Relaxed point defects in ZnSr2O3 (Immm)

Each is one defect in a periodic cell, named by the atoms that it adds and removes. Nearby atoms may have rearranged, and its site needn't be the most stable one. Unless it was free, the lattice is the bulk crystal's, which may come from another functional.

One O vacancy (O26Sr18Zn9, charge +1, atomic moments summing to 0.5 μB), relaxed in r2SCAN:
53
Lattice="5.2173 5.9656 6.4709 -5.2173 5.9656 6.4709 5.2173 -5.9656 6.4709" pbc="T T T"
O -0.004 0.149 1.92
O 1.729 -1.975 4.407
O 1.751 1.988 4.432
Sr 0.003 -0.003 4.521
Sr 3.467 0.015 4.545
Sr -3.464 3.963 4.546
Sr 0 3.979 4.522
Sr 3.468 3.963 4.546
Zn 1.741 -1.989 6.47
Zn 5.216 -1.965 6.47
O 1.716 -0.005 6.47
Zn -1.709 1.988 6.47
Zn 1.711 1.987 6.47
O -1.713 3.981 6.47
O 1.716 3.98 6.47
Zn -1.737 5.965 6.47
Zn 1.735 5.963 6.469
O 5.227 -2.138 8.391
Sr 0.002 0 8.417
Sr 3.469 0.01 8.393
Sr -3.467 3.967 8.393
Sr 0.002 3.976 8.417
Sr 3.468 3.967 8.394
O 1.728 -1.973 8.534
O 1.755 1.987 8.509
O 5.219 1.988 8.498
O -1.722 5.949 8.533
O 1.726 5.95 8.531
O 3.49 -0.014 10.877
O 6.944 -0.017 10.878
O 3.495 3.991 10.879
O 0.003 7.953 10.913
O 3.468 7.954 10.903
O -0.005 0.146 11.019
Sr 1.816 1.989 10.955
Sr 5.219 1.987 10.989
Sr 8.621 1.988 10.956
O 0.006 3.831 11.019
Sr 1.754 5.976 11.016
O 3.477 1.99 12.94
O 6.96 1.986 12.941
Zn 3.488 3.978 12.941
O 0.001 5.966 12.94
O 3.504 5.961 12.94
Zn 0.002 7.954 12.94
O 0.002 9.942 12.94
Zn 0 11.907 12.94
Sr 1.822 1.987 14.931
Sr 5.219 1.988 14.894
Sr 8.618 1.989 14.929
Sr 1.751 5.975 14.863
O 3.497 3.994 15.003
O 3.466 7.955 14.979

One Sr vacancy (O27Sr17Zn9, charge -2), loosely relaxed in r2SCAN:
53
Lattice="5.2173 5.9656 6.4709 -5.2173 5.9656 6.4709 5.2173 -5.9656 6.4709" pbc="T T T"
O 0.005 0.005 1.837
O 1.883 -2.112 4.434
O 1.878 2.117 4.436
Sr 3.505 -3.972 4.515
Sr 3.383 0.006 4.535
Sr 3.498 3.973 4.517
Sr 0 3.933 4.568
Zn 1.751 -1.958 6.416
Zn 1.754 1.961 6.418
O 1.91 0.001 6.547
O 5.221 0.001 6.5
O -1.726 3.997 6.505
O 1.724 3.996 6.5
Zn -1.744 5.968 6.48
Zn 1.75 5.968 6.476
Sr -0.001 0.009 8.318
Sr 3.5 -0.001 8.425
Sr 0.008 3.96 8.422
O -1.709 1.997 8.492
O 1.721 1.991 8.492
O 5.225 1.996 8.547
Sr -3.508 4.028 8.452
Sr 3.51 4.025 8.453
O -1.758 5.963 8.524
O 1.772 5.964 8.517
O 5.225 -1.998 8.551
O 0.012 -0.002 10.889
O 3.471 0.003 10.911
O 6.972 0.004 10.909
O 3.346 3.857 10.907
O 0.005 4.015 10.881
O 0.004 7.924 10.879
O 3.355 8.078 10.908
Sr 1.724 2.003 10.986
Sr 5.216 2.043 11.034
Sr 1.84 5.973 10.994
Sr 1.73 9.927 10.988
Zn 0.005 0.003 12.864
O 0 2.057 12.915
Zn 0.005 4.007 12.926
Zn 3.474 4.008 12.888
Zn 0.005 7.928 12.922
Zn 3.474 7.927 12.889
O 0 9.878 12.91
O 3.493 1.973 12.973
O 6.941 1.974 12.968
O 3.307 5.967 13.015
Sr 1.719 1.94 14.924
Sr 8.718 1.944 14.926
Sr 5.225 2 14.892
Sr 1.729 5.964 14.896
O 3.516 3.974 14.962
O 6.93 3.98 14.964

One Zn vacancy (O27Sr18Zn8, charge -2), loosely relaxed in r2SCAN:
53
Lattice="5.2173 5.9656 6.4709 -5.2173 5.9656 6.4709 5.2173 -5.9656 6.4709" pbc="T T T"
Sr 3.473 -0.003 4.493
O -1.743 2.004 4.461
O 1.747 2.01 4.463
Sr -0.003 3.958 4.546
Sr 3.557 4.067 4.556
Sr 0.004 -0.002 4.651
O 5.217 -3.822 6.47
Zn 1.804 -2.016 6.471
Zn 5.217 -1.945 6.47
O 1.855 -0.001 6.472
O 5.216 0 6.468
Zn 1.805 2.013 6.471
O 5.214 3.822 6.469
O -1.771 4.005 6.47
O 1.763 4.005 6.469
Zn -1.739 5.963 6.469
Zn 1.736 5.963 6.468
Sr 3.555 -4.063 8.381
Sr 3.482 0 8.445
Sr 0 3.955 8.393
Sr -3.56 4.07 8.384
Sr 3.555 4.06 8.382
O -1.747 2.008 8.477
O 1.745 2.004 8.479
O -1.736 5.964 8.503
O 1.739 5.964 8.502
O 5.218 -1.937 8.592
O 5.221 1.936 8.592
O 5.212 5.965 8.819
O 0.005 -0.002 10.589
O -0.003 4.029 10.818
O -0.003 7.899 10.817
O 3.473 -0.003 10.906
O 6.954 -0.002 10.905
O 3.473 3.958 10.934
O 6.962 3.952 10.935
Sr 1.661 1.904 11.031
Sr 8.776 1.895 11.028
Sr 5.214 2.003 11.017
Sr 1.737 5.965 10.963
Sr 1.659 10.022 11.03
O 3.451 1.956 12.942
O 6.983 1.956 12.939
Zn 3.412 3.949 12.941
O 3.358 5.964 12.938
Zn 0 7.911 12.94
Zn 3.411 7.978 12.94
Sr 5.211 5.965 14.756
Sr 1.658 1.895 14.854
Sr 5.22 2.007 14.863
O 3.472 3.954 14.948
O 6.962 3.96 14.949
Sr 1.74 5.962 14.916

One Zn vacancy (O27Sr18Zn8, charge -1, atomic moments summing to 0.9 μB), loosely relaxed in r2SCAN:
53
Lattice="5.2173 5.9656 6.4709 -5.2173 5.9656 6.4709 5.2173 -5.9656 6.4709" pbc="T T T"
Sr 3.453 -0.003 4.498
O -1.744 2.011 4.461
O 1.746 2.01 4.46
Sr -0.002 3.963 4.524
Sr -3.538 4.078 4.557
Sr 3.534 4.08 4.559
O 5.216 -3.817 6.469
Zn 1.8 -2.021 6.47
Zn 5.217 -1.945 6.471
O 1.853 -0.001 6.47
O 5.216 0 6.47
Zn 1.799 2.018 6.469
O 5.215 3.816 6.469
O -1.746 4.013 6.469
O 1.732 4.012 6.47
Zn -1.698 5.964 6.469
Zn 1.696 5.963 6.469
Sr 3.454 -0.002 8.441
Sr -0.003 3.965 8.415
Sr -3.538 4.081 8.383
Sr 3.535 4.078 8.38
O 5.217 -1.937 8.501
O 5.219 1.934 8.5
O -1.743 2.011 8.477
O 1.745 2.011 8.479
O -1.731 5.966 8.518
O 1.731 5.963 8.518
O 5.216 5.964 8.792
O 3.486 -0.002 10.891
O 6.946 -0.003 10.891
O -0.001 4.028 10.91
O 3.47 3.951 10.932
O 6.96 3.95 10.934
O -0.002 7.9 10.909
Sr 1.68 1.883 11.032
Sr 8.754 1.882 11.029
Sr 5.217 1.998 10.996
Sr 1.762 5.964 10.969
Sr 5.217 5.964 11.111
O 3.48 1.95 12.941
O 6.959 1.949 12.94
Zn 3.416 3.944 12.941
O 3.361 5.964 12.94
Zn 0.001 7.91 12.94
Zn 3.417 7.983 12.94
Sr 1.678 1.884 14.85
Sr 5.216 5.963 14.768
Sr 8.754 1.884 14.851
Sr 5.219 1.998 14.884
O 3.472 3.95 14.95
O 6.961 3.951 14.948
Sr 1.763 5.962 14.913
O 5.217 5.963 17.087

One interstitial Sr atom (O27Sr19Zn9, charge +2), relaxed in r2SCAN:
55
Lattice="5.2173 5.9656 6.4709 -5.2173 5.9656 6.4709 5.2173 -5.9656 6.4709" pbc="T T T"
O 0.152 -0.119 2.048
O 2.321 2.017 4.237
Sr 3.421 -0.187 4.403
O -0.915 2.011 4.492
Zn 0.77 2.009 5.446
O 1.364 0.264 6.314
O 1.36 3.766 6.317
O 4.813 0.125 6.418
O -2.079 3.923 6.372
O 4.814 3.899 6.425
Zn 1.715 -1.958 6.546
Zn 5.101 -1.925 6.541
Zn 5.094 5.938 6.547
Zn 1.706 5.958 6.54
O 4.877 -3.964 6.648
Zn -1.78 5.969 6.58
Sr 3.032 2.016 6.659
Sr 6.779 -3.96 8.446
Sr 0.094 0.199 8.411
O 5.401 2.005 8.446
Sr 0.089 3.823 8.412
Sr -3.408 3.926 8.436
O 1.933 -1.815 8.471
O 5.371 -1.831 8.504
O -1.628 2.007 8.543
O -1.497 5.8 8.489
O 1.931 5.829 8.474
Sr 3.565 -0.023 8.616
Sr 3.565 4.04 8.625
O 1.978 2.011 8.794
Sr 8.652 -1.755 10.867
Sr 5.109 -1.617 10.94
O 0.606 7.98 10.916
Sr 1.625 -1.767 10.984
O 0.021 0.079 11.009
O 6.989 0.07 11.021
O 0.013 3.933 11.014
O 6.985 3.941 11.034
Sr 5.101 5.632 10.951
Sr 1.612 5.787 10.98
O 3.506 0.119 11.054
Sr 5.195 2.006 11.127
Sr 8.676 2.002 11.092
O 3.502 3.891 11.057
Sr 1.691 2.003 11.177
O 3.134 6.06 12.832
Zn 0.467 7.974 12.869
Zn 3.415 7.973 12.905
Zn 3.443 4.004 13.044
O 3.238 2.002 13.146
O 6.676 2 13.113
O 3.728 4.178 14.948
Sr 1.819 6.054 14.902
Sr 5.082 2.002 14.978
Sr 8.583 2.003 15.003

One interstitial Zn atom (O27Sr18Zn10, charge +2), loosely relaxed in r2SCAN:
55
Lattice="5.2173 5.9656 6.4709 -5.2173 5.9656 6.4709 5.2173 -5.9656 6.4709" pbc="T T T"
O 1.74 2.004 4.325
O -1.706 2.035 4.408
Sr -0.016 3.97 4.417
Sr 3.496 3.973 4.419
Sr -0.001 0.021 4.515
Sr 3.483 0.017 4.513
Sr -3.476 3.974 4.475
Zn 1.743 2.062 6.314
O 5.178 0.026 6.45
O -1.819 3.97 6.421
O 1.743 3.969 6.438
O 5.181 -4.014 6.451
Zn -1.704 2.009 6.469
Zn 5.185 2.009 6.469
Zn -1.703 5.933 6.469
Zn 5.187 5.934 6.469
O 1.742 0.203 6.563
Sr -0.172 3.972 8.234
Sr 3.652 3.969 8.233
O 5.202 -1.995 8.44
Sr -0.011 0.037 8.386
Sr 3.494 0.038 8.387
Sr -3.474 3.976 8.425
O -1.749 2 8.493
O 5.231 2 8.492
O -1.746 5.944 8.489
O 5.226 5.943 8.489
O 1.739 2.295 8.843
O 1.74 5.644 8.845
Zn 1.739 3.97 10.017
O 6.957 -0.027 10.795
O 3.515 -0.058 10.882
O 0.026 3.97 10.905
O 3.45 3.971 10.908
O -0.034 8 10.88
Sr 5.213 1.958 10.989
Sr 8.702 1.96 10.988
O 6.955 3.97 11.065
Sr 1.742 1.6 11.164
Sr 1.741 6.339 11.163
Zn 6.959 -0.09 12.782
O 3.521 1.95 12.922
Zn 0.009 3.97 12.935
Zn 3.473 3.97 12.936
O 3.522 5.993 12.921
O 0.087 9.936 12.893
O 6.958 1.77 13.032
Zn 6.958 3.972 12.97
Sr 1.74 1.974 14.844
Sr 1.74 5.964 14.841
Sr 5.208 1.939 14.854
Sr 8.709 1.94 14.856
O 3.496 3.971 14.911
O 6.959 3.971 14.868
O 5.183 5.909 17.353

O in place of one Sr atom (O28Sr17Zn9, charge -2), loosely relaxed in r2SCAN:
54
Lattice="5.2173 5.9656 6.4709 -5.2173 5.9656 6.4709 5.2173 -5.9656 6.4709" pbc="T T T"
O 0.048 0.287 1.804
O 1.878 2.129 4.444
O 1.923 -2.153 4.508
Sr 3.465 3.995 4.535
Sr 3.375 -0.008 4.557
Sr -0.018 3.939 4.559
Zn 1.76 -1.971 6.449
Zn 1.714 1.953 6.409
Zn 5.218 1.987 6.472
O -1.731 4.02 6.514
O 1.655 3.99 6.508
O 5.171 4.013 6.529
Zn -1.717 5.968 6.508
Zn 1.713 5.957 6.504
O 1.92 0.004 6.557
Sr 3.503 -0.002 8.423
Sr -0.04 3.975 8.441
O 5.195 -2.01 8.507
O -1.754 2.009 8.498
O 1.67 1.983 8.5
O 5.195 1.981 8.515
Sr 3.402 3.934 8.473
Sr -3.528 4.039 8.525
O -1.78 5.973 8.571
O 1.734 5.951 8.552
O 5.06 5.375 9.46
O 3.445 0.001 10.904
O 6.931 -0.002 10.915
O -0.032 3.965 10.902
O -0.016 7.995 10.947
O 3.302 8.109 10.935
Sr 1.721 1.942 10.983
Sr 8.705 1.971 10.994
Sr 5.224 2.055 11.036
O 3.246 3.787 10.987
Sr 1.9 5.947 11.013
Sr 1.716 9.962 11.007
O 0.066 1.981 12.903
Zn 0.017 3.98 12.908
Zn 3.476 3.997 12.92
Zn 3.454 7.944 12.907
O 3.616 1.944 13.011
O 6.981 1.944 13.011
O 0.05 5.959 12.951
O 3.358 5.974 13.025
Sr 5.216 5.961 14.772
Sr 1.791 2.025 14.941
Sr 5.247 1.979 14.929
Sr 1.73 5.976 14.895
Sr 8.697 1.978 14.963
O 3.483 3.971 14.976
O 6.927 3.969 14.975
O 5.188 5.94 17.283
Zn 5.2 5.962 19.248

O in place of one Sr atom (O28Sr17Zn9, charge -4), loosely relaxed in r2SCAN:
54
Lattice="5.2173 5.9656 6.4709 -5.2173 5.9656 6.4709 5.2173 -5.9656 6.4709" pbc="T T T"
O -0.003 0.046 1.806
O 2.017 -2.082 4.203
Sr 3.544 -3.957 4.417
Sr 3.438 0.054 4.436
O -1.828 2.123 4.48
O 1.816 2.126 4.482
Sr -3.467 4.004 4.574
Sr 0.003 4.006 4.576
Sr 3.481 3.995 4.578
Zn 1.831 -1.923 6.205
Zn 1.743 1.935 6.41
O 2.121 -0.013 6.486
O -1.736 4.073 6.486
O 1.768 4.075 6.488
Sr 0.008 4.025 8.349
Sr 3.513 -0.017 8.439
O -1.666 1.983 8.383
O 1.647 1.973 8.382
Sr -3.491 4.062 8.36
Sr 3.505 4.071 8.356
Sr 3.527 -3.908 8.455
O 5.206 2.04 8.515
O -1.706 6.062 8.461
O 1.691 6.068 8.464
O 5.22 -1.948 8.567
O 1.877 -1.951 8.717
O 3.197 3.879 10.669
O -0.006 4.061 10.788
O 3.536 0.081 10.905
O 6.88 0.079 10.91
Sr 1.671 2.007 10.889
Sr 1.783 6.015 10.908
O -0.003 7.969 10.869
Sr 5.225 2.219 11.053
Zn 3.391 4.043 12.669
Zn 0.001 0.082 12.849
Zn 3.429 0.098 12.917
Zn 7.01 0.099 12.92
O 3.115 2.016 12.91
O 7.333 2.016 12.914
O 0.007 2.133 12.869
Zn 0.003 4.041 12.861
O 0.013 5.97 12.928
Zn 0.005 7.934 12.921
Zn 3.477 7.903 12.88
O 0.018 9.896 12.911
O 5.219 3.821 12.992
O 3.112 5.953 12.957
Sr 5.217 5.729 14.598
Sr 5.216 2.196 14.779
Sr 1.696 2.054 14.924
Sr 1.712 5.958 14.913
O 3.336 4.016 15.19
O 5.213 5.969 17.372

O in place of one Sr atom (O28Sr17Zn9, charge -1, atomic moments summing to 0.9 μB), loosely relaxed in r2SCAN:
54
Lattice="5.2173 5.9656 6.4709 -5.2173 5.9656 6.4709 5.2173 -5.9656 6.4709" pbc="T T T"
O 0.061 0.267 1.887
O 1.877 2.129 4.449
O 1.904 -2.144 4.516
Sr 3.373 -0.003 4.544
Sr 3.474 3.992 4.532
Sr -0.022 3.923 4.559
Zn 1.718 1.952 6.407
Zn 1.749 -1.959 6.452
O -1.737 4.018 6.513
O 1.659 4 6.503
O 5.17 4.042 6.544
Zn -1.726 5.968 6.504
Zn 1.716 5.96 6.497
O 1.936 0.006 6.559
Sr -0.001 0.003 8.3
Sr 3.503 -0.005 8.428
Sr -0.033 3.964 8.443
Sr 3.47 -3.961 8.487
O 5.204 -2.007 8.498
O -1.751 2.012 8.491
O 1.688 1.995 8.486
O 5.194 1.985 8.496
Sr 3.407 3.92 8.468
O -1.756 5.972 8.542
O 1.761 5.963 8.512
O 5.1 5.365 9.515
O 3.469 0.004 10.926
O 6.938 -0.002 10.938
O -0.03 3.947 10.919
O 3.302 8.106 10.934
Sr 1.713 1.944 10.99
Sr 8.704 1.966 10.99
Sr 5.214 2.066 11.028
O 3.263 3.791 10.978
Sr 1.901 5.949 11.003
O -0.015 8 10.951
Sr 1.715 9.964 11.007
O 0.029 1.942 12.937
Zn 0.008 3.976 12.913
Zn 3.472 4.003 12.912
O 0.048 5.959 12.946
Zn -0.001 7.949 12.934
Zn 3.454 7.938 12.9
O 3.563 1.95 13
O 6.949 1.949 12.995
O 3.339 5.971 13.026
Sr 1.79 2.038 14.941
Sr 5.228 1.993 14.927
Sr 1.731 5.98 14.893
O 3.487 3.97 14.964
O 6.926 3.964 14.964
Sr 1.714 9.961 14.971
O 5.193 5.945 17.282
Zn 5.198 5.963 19.259

O in place of one Zn atom (O28Sr18Zn8, charge -2), loosely relaxed in r2SCAN:
54
Lattice="5.2173 5.9656 6.4709 -5.2173 5.9656 6.4709 5.2173 -5.9656 6.4709" pbc="T T T"
O 0.375 -0.004 2.055
O 1.884 -1.997 4.406
Sr 3.493 -0.003 4.425
O -1.526 1.921 4.393
O 1.89 1.994 4.406
Sr 0.068 0.001 4.483
Sr 3.449 4.069 4.537
Sr -0.098 4.008 4.569
Zn 1.775 -1.992 6.426
Zn 5.116 -1.895 6.416
O 1.608 -0.001 6.409
Zn 5.115 1.89 6.414
Zn 1.774 1.99 6.425
O -1.908 3.906 6.447
O 4.901 -3.729 6.472
O 4.982 -0.002 6.459
O 4.895 3.723 6.468
O 1.536 3.962 6.464
Zn 1.714 5.964 6.498
Zn -1.927 5.963 6.607
O -4.063 5.961 7.228
Sr 3.456 -3.924 8.381
Sr -0.022 3.908 8.398
Sr 3.456 3.917 8.38
O 1.83 -1.98 8.479
Sr 3.411 -0.005 8.477
O -1.683 1.962 8.467
O 1.829 1.973 8.479
O -1.406 5.962 8.51
O 1.997 5.963 8.45
O 5.281 -1.894 8.612
O 5.284 1.887 8.612
O 0.175 4.028 10.81
O 0.178 7.898 10.81
O 3.693 4.038 10.866
Sr 1.756 5.96 10.886
O 3.416 -0.003 10.992
O 6.971 -0.002 10.955
Sr 8.668 1.893 11.016
Sr 5.121 1.95 11.044
Sr 1.517 1.827 11.137
Sr 1.512 10.105 11.135
O 6.754 2 12.938
O 3.313 2.051 12.921
Zn 3.432 4.001 12.874
O 3.204 5.964 12.907
Zn 3.431 7.924 12.872
Sr 1.678 2.126 14.82
Sr 5.16 5.96 14.762
Sr 1.679 9.801 14.818
Sr 5.195 2.052 14.869
O 3.537 3.997 14.935
Sr 1.692 5.957 14.914
O 5.153 5.966 17.078

O in place of one Zn atom (O28Sr18Zn8, charge -4), loosely relaxed in r2SCAN:
54
Lattice="5.2173 5.9656 6.4709 -5.2173 5.9656 6.4709 5.2173 -5.9656 6.4709" pbc="T T T"
O 0.162 -0.01 2.422
O 1.841 -2.023 4.479
Sr 3.49 -0.007 4.516
O -1.694 1.97 4.456
O 1.846 2.012 4.471
Sr -3.497 4.028 4.513
Sr -0.008 3.96 4.502
Sr 0.01 -0.005 4.676
Sr 3.612 4.241 4.714
Zn 1.804 -2.042 6.467
O 1.794 -0.004 6.468
O 5.179 -0.001 6.47
Zn 1.803 2.027 6.467
O -1.79 4.004 6.468
O 1.468 3.956 6.466
Zn -1.717 5.954 6.468
Zn 1.685 5.955 6.465
O 3.57 5.957 6.467
Sr 3.615 4.238 8.217
Sr 0.009 -0.006 8.261
Sr 3.486 -0.004 8.425
Sr -3.495 4.025 8.421
Sr -0.006 3.963 8.435
O 1.842 -2.025 8.456
O -1.694 1.972 8.476
O 1.842 2.012 8.461
O -1.72 5.956 8.52
O 5.241 -1.945 8.553
O 5.248 1.934 8.557
O 1.61 5.958 8.628
O 0.163 -0.009 10.511
O 6.822 -0.009 10.777
O 0.027 7.903 10.85
O 3.498 -0.012 10.888
O 0.026 4.018 10.856
O 3.523 3.984 10.943
Sr 1.724 1.921 10.989
Sr 5.208 1.987 10.976
Sr 1.729 5.96 10.982
Sr 8.831 1.709 11.183
O 3.432 1.938 12.939
O 6.69 1.99 12.938
O 0.214 2.165 12.936
Zn 3.425 3.938 12.94
Zn 0.063 4.021 12.94
O 3.341 5.967 12.939
Zn 0.061 7.905 12.94
Zn 3.426 7.981 12.936
O 0.216 9.759 12.938
Sr 8.834 1.712 14.689
Sr 1.719 1.921 14.883
Sr 5.211 1.985 14.899
O 3.521 3.981 14.938
Sr 1.733 5.96 14.898

O in place of one Zn atom (O28Sr18Zn8, charge -3, atomic moments summing to 0.9 μB), relaxed in r2SCAN:
54
Lattice="5.2173 5.9656 6.4709 -5.2173 5.9656 6.4709 5.2173 -5.9656 6.4709" pbc="T T T"
O 0.137 -0.009 2.394
O 1.855 -2.042 4.482
Sr 3.485 -0.005 4.513
O -1.682 1.98 4.456
O 1.855 2.029 4.479
Sr -3.509 4.033 4.521
Sr -0.007 3.961 4.511
Sr 0.01 -0.008 4.665
Sr 3.595 4.18 4.655
Zn 1.809 -2.043 6.468
O 1.786 -0.004 6.468
O 5.176 -0.004 6.468
Zn 1.808 2.032 6.468
O -1.81 4.004 6.467
O 1.52 3.995 6.467
Zn -1.722 5.955 6.467
Zn 1.682 5.958 6.464
Sr 0.009 -0.008 8.271
Sr 3.597 4.181 8.278
Sr 3.485 -0.005 8.422
Sr -3.509 4.034 8.413
Sr -0.006 3.963 8.423
O 1.854 -2.042 8.453
O -1.681 1.981 8.479
O 1.854 2.029 8.457
O -1.705 5.956 8.518
O 5.264 -1.955 8.551
O 5.266 1.943 8.559
O 1.664 5.958 8.582
O 0.134 -0.009 10.543
O 6.877 -0.007 10.821
O 0.048 7.907 10.847
O 3.511 -0.01 10.887
O 0.047 4.01 10.855
O 3.533 3.972 10.931
Sr 1.706 1.914 10.994
Sr 5.206 1.991 10.986
Sr 1.741 5.96 10.976
Sr 8.81 1.775 11.127
O 8.819 -0.001 12.939
O 3.402 1.942 12.938
O 6.731 1.956 12.938
O 0.13 2.138 12.938
Zn 3.42 3.937 12.939
Zn 0.051 4.012 12.939
O 3.338 5.961 12.939
Zn 0.049 7.907 12.939
Zn 3.427 7.98 12.938
O 0.135 9.775 12.937
Sr 8.812 1.774 14.749
Sr 1.706 1.913 14.882
Sr 5.207 1.989 14.89
O 3.533 3.971 14.946
Sr 1.74 5.96 14.9

O in place of one Zn atom (O28Sr18Zn8, charge +1, atomic moments summing to 0.9 μB), loosely relaxed in r2SCAN:
54
Lattice="5.2173 5.9656 6.4709 -5.2173 5.9656 6.4709 5.2173 -5.9656 6.4709" pbc="T T T"
O 0.002 0.002 0.814
O 0.003 -0.001 2.251
O -1.728 1.997 4.434
O 1.738 2.011 4.432
Sr 3.453 0.001 4.505
Sr -0.005 3.965 4.497
Sr -3.563 4.1 4.557
Sr 3.562 4.092 4.552
Zn 1.773 -2.008 6.431
O 1.788 0.01 6.439
Zn 1.773 2.008 6.43
O 5.227 -3.819 6.505
O 5.21 3.813 6.503
O -1.722 4.007 6.45
O 1.704 4.005 6.454
Sr 3.484 -3.983 8.355
O 1.771 -2.022 8.434
Sr 3.456 -0.003 8.407
O 1.776 2.026 8.437
Sr -0.005 3.936 8.413
Sr -3.48 3.978 8.353
Sr 3.48 3.981 8.358
O 5.218 -1.937 8.462
O 5.222 1.932 8.463
O -1.733 5.961 8.478
O 1.737 5.963 8.477
O 3.479 -0.002 10.916
O 6.957 -0.008 10.916
O -0.003 3.984 10.947
O 3.481 3.951 10.907
O 6.945 3.966 10.907
O 0.007 7.939 10.94
Sr 1.661 1.864 11.025
Sr 8.782 1.86 11.026
Sr 5.222 1.994 10.969
Sr 1.768 5.961 10.976
Sr 5.217 5.964 11.101
Zn 3.494 -0.005 12.932
Zn 6.944 -0.004 12.932
O 6.942 1.95 12.922
O 3.514 1.952 12.924
Zn 0.002 4.034 12.929
Zn 3.447 3.952 12.903
O 0.001 5.964 12.917
O 3.43 5.956 12.91
Zn 0.002 7.892 12.926
Zn 3.444 7.968 12.901
Sr 1.744 1.981 14.827
Sr 5.217 5.963 14.772
Sr 5.221 2.024 14.882
O 3.446 3.936 14.908
Sr 1.766 5.963 14.877
O 3.448 7.983 14.907
O 5.218 5.962 17.076

Sr in place of one O atom (O26Sr19Zn9, charge +2), loosely relaxed in r2SCAN:
54
Lattice="5.2173 5.9656 6.4709 -5.2173 5.9656 6.4709 5.2173 -5.9656 6.4709" pbc="T T T"
O -1.57 1.807 4.211
O 1.733 -1.918 4.349
O 1.733 1.916 4.349
Sr 3.496 -0.002 4.504
Sr -3.409 4.039 4.502
Sr 0.003 4.008 4.55
Sr 3.517 4.066 4.638
Sr 0.052 -0.001 4.867
Zn 1.668 1.956 6.379
O -1.738 3.809 6.409
O 1.799 0 6.46
O 1.592 3.896 6.496
Zn -2.134 5.965 6.542
Zn 1.77 5.965 6.489
O 4.899 -4.3 6.858
O 4.898 4.299 6.859
Sr 3.21 -3.471 8.404
O 5.237 -1.961 8.421
Sr 3.482 -0.001 8.353
O 5.238 1.959 8.42
Sr 3.21 3.468 8.403
Sr -0.083 3.904 8.387
O 2.11 5.965 8.425
O 1.613 -1.839 8.496
O 1.612 1.838 8.497
O -1.505 5.966 8.528
Sr 4.448 5.966 8.547
O 3.648 4.157 10.68
O 0.05 -0.001 10.816
O 3.596 -0.001 10.819
O 7.017 -0.001 10.991
Sr 1.81 1.924 10.972
Sr 5.219 1.955 11.021
O 0.114 3.799 11.02
Sr 1.752 5.964 10.957
O 0.113 8.13 11.021
Sr 8.734 1.898 11.108
Zn 0.641 -0.001 12.672
Zn 6.886 4.008 12.85
O 3.482 2.156 12.879
Zn 0.022 3.979 12.937
Zn 3.474 4.034 12.936
O -0.029 5.963 12.855
O 3.386 5.964 12.939
Zn 0.024 7.947 12.937
Zn 3.474 7.896 12.934
O 6.809 2.068 12.966
Sr 5.135 2.06 14.857
Sr 1.832 2.187 14.861
Sr 1.727 5.964 14.927
Sr 5.165 5.965 14.923
Sr 1.832 9.743 14.859
O 3.443 4.014 15.044
O 3.443 7.915 15.043

Sr in place of one O atom (O26Sr19Zn9, charge +4), loosely relaxed in r2SCAN:
54
Lattice="5.2173 5.9656 6.4709 -5.2173 5.9656 6.4709 5.2173 -5.9656 6.4709" pbc="T T T"
O -1.561 1.797 4.225
O 1.722 -1.907 4.365
O 1.722 1.904 4.365
Sr 3.505 -0.002 4.5
Sr -3.469 4.025 4.514
Sr 0 3.951 4.531
Sr 3.427 3.98 4.541
Sr 0.092 -0.001 4.986
Zn 1.718 -1.955 6.405
Zn 1.718 1.953 6.405
O -1.798 3.847 6.394
O 1.913 -0.001 6.488
O 1.609 3.891 6.479
Zn 1.816 5.964 6.471
O 5.099 -4.367 6.983
O 5.102 4.37 6.986
Sr 3.239 -3.49 8.376
O 5.22 -1.963 8.412
Sr 3.49 0 8.401
O 5.22 1.962 8.41
Sr 3.24 3.487 8.374
Sr -0.061 3.866 8.378
O -1.689 5.966 8.399
O 2.168 5.964 8.412
O 1.615 1.861 8.515
Sr 4.483 5.967 8.777
O 0.05 0 10.732
O 3.657 4.166 10.694
O 3.506 -0.001 10.963
O 7.017 -0.001 10.976
Sr 1.75 1.94 10.983
Sr 5.217 2.012 11.001
Sr 8.644 1.984 11.011
O 0.047 3.783 11.037
Sr 1.766 5.964 10.959
O 0.046 8.146 11.038
Zn 0.029 0.001 12.547
O 0.029 5.964 12.844
Zn 3.493 -0.001 12.919
O 3.419 2.117 12.866
Zn 0.047 4.025 12.943
Zn 3.43 4.022 12.903
O 3.369 5.964 12.945
Zn 0.048 7.903 12.942
Zn 3.429 7.906 12.901
O 6.826 2.073 12.95
Sr 5.157 2.098 14.849
Sr 1.861 2.175 14.873
Sr 1.737 5.965 14.911
Sr 5.167 5.964 14.876
Sr 1.862 9.754 14.873
O 3.461 4.001 15.01
O 6.833 4.103 14.987
O 3.462 7.928 15.008

Sr in place of one O atom (O26Sr19Zn9, charge -4), loosely relaxed in r2SCAN:
54
Lattice="5.2173 5.9656 6.4709 -5.2173 5.9656 6.4709 5.2173 -5.9656 6.4709" pbc="T T T"
O -1.589 1.816 3.899
O 1.777 -1.895 4.217
O 1.789 1.893 4.236
Sr 3.445 -0.007 4.452
Sr 3.476 -3.921 4.598
Sr 3.475 3.931 4.599
Sr -3.482 3.985 4.607
Sr 0.003 3.979 4.628
Sr 0.165 -0.014 4.878
O -1.819 3.834 6.422
O 1.75 3.868 6.449
O 2.039 -0.007 6.481
Zn 1.239 1.922 6.524
Zn -2.22 5.968 6.534
Zn -1.24 1.908 6.675
Sr 3.41 -3.337 8.142
Sr 3.406 3.338 8.141
Sr 0.029 4.065 8.324
Sr 0.021 0.011 8.527
Sr 3.502 0.002 8.461
O -1.594 5.963 8.463
O 1.698 5.964 8.489
O 5.266 -1.828 8.596
O 5.268 1.832 8.591
O 1.741 -1.836 8.68
O 1.74 1.837 8.678
Sr 3.956 5.958 8.985
O 3.625 4.141 10.371
O 0.092 4.03 10.778
O 0.098 7.899 10.775
O 0.063 0.005 10.869
O 6.966 0.005 10.939
O 3.495 0.003 10.97
Sr 1.726 5.963 11.004
Sr 1.74 1.99 11.078
Sr 5.22 2.003 11.099
Zn 0.105 4.109 12.818
Zn 0.103 7.822 12.811
Zn 0.018 0.005 12.85
Zn 7.577 0.002 12.922
O 3.397 2.133 12.902
O 6.968 2.1 12.923
O -0.007 5.966 12.893
O 3.204 5.965 12.893
O 0.025 2.258 12.963
Zn 6.447 4.04 13.04
O 0.019 9.675 12.956
Zn 3.969 4.058 13.163
Sr 5.243 1.885 14.795
Sr 1.796 2.211 14.801
Sr 1.798 9.72 14.789
Sr 1.786 5.968 14.948
O 3.452 7.914 15.149
O 3.446 4.021 15.154
